Relaxed structures: Pmn21 Cu2CdSiSe4(010) on Cmcm AgCuS(100)

1 cell of Cu2CdSiSe4(010) on 1 of AgCuS(100), with [001] along [010]; the film is strained by +2.5% and +1.6% in the plane and −1.7% along its normal. The learned potential PET-MAD placed the film on the substrate, for up to three pairs of terminations. DFT then relaxed up to 6 Å on each side of the interface, with the rest of the substrate held and the rest of the film rigid, and the same atoms of each slab alone.

The strained slab of Pmn21 Cu2CdSiSe4(010) alone (8 Cd, 16 Cu, 32 Se and 8 Si atoms), relaxed in r2SCAN+rVV10:
64
Lattice="6.7183 0 0 0 8.1124 0 0 0 38.4" pbc="T T F"
Se 3.091 1.723 6.937
Se 3.091 5.396 6.938
Cu 0.875 1.619 7.695
Se 6.248 3.556 7.684
Cu 0.875 5.492 7.696
Si 3.911 3.559 8.033
Cd 3.908 7.617 8.207
Se 6.635 7.612 8.2
Cd 0.639 3.559 10.165
Se 3.334 3.558 10.262
Si 0.588 7.613 10.406
Se 2.892 7.613 10.659
Cu 4.007 1.532 11.363
Cu 4.01 5.583 11.365
Se 6.423 1.343 11.467
Se 6.426 5.773 11.472
Se 3.064 1.716 13.606
Se 3.066 5.399 13.606
Cu 0.639 1.516 13.709
Cu 0.642 5.599 13.714
Se 6.26 3.557 14.459
Si 3.946 3.557 14.684
Se 6.676 7.614 14.843
Cd 3.991 7.614 14.854
Cd 0.632 3.559 16.882
Se 3.318 3.56 16.894
Si 0.587 7.614 17.052
Se 2.9 7.614 17.278
Cu 3.996 1.543 18.023
Cu 4.003 5.575 18.028
Se 6.423 1.343 18.129
Se 6.426 5.773 18.133
Se 3.064 1.716 20.267
Se 3.066 5.399 20.268
Cu 0.639 1.516 20.37
Cu 0.642 5.599 20.375
Se 6.26 3.557 21.12
Si 3.946 3.557 21.346
Cd 3.991 7.614 21.516
Se 6.676 7.614 21.505
Cd 0.632 3.559 23.543
Se 3.318 3.56 23.555
Si 0.587 7.614 23.714
Se 2.9 7.614 23.939
Cu 3.996 1.543 24.685
Cu 4.003 5.575 24.689
Se 6.423 1.343 24.79
Se 6.426 5.773 24.795
Se 3.064 1.716 26.929
Se 3.066 5.399 26.929
Cu 0.639 1.516 27.032
Cu 0.642 5.599 27.037
Se 6.254 3.558 27.725
Si 3.953 3.558 27.978
Se 6.687 7.615 28.14
Cd 3.995 7.614 28.237
Cd 0.559 3.566 30.183
Se 3.288 3.555 30.175
Si 0.569 7.618 30.372
Cu 4.25 1.442 30.688
Cu 4.251 5.668 30.69
Se 2.894 7.613 30.727
Se 6.459 1.341 31.454
Se 6.458 5.784 31.46
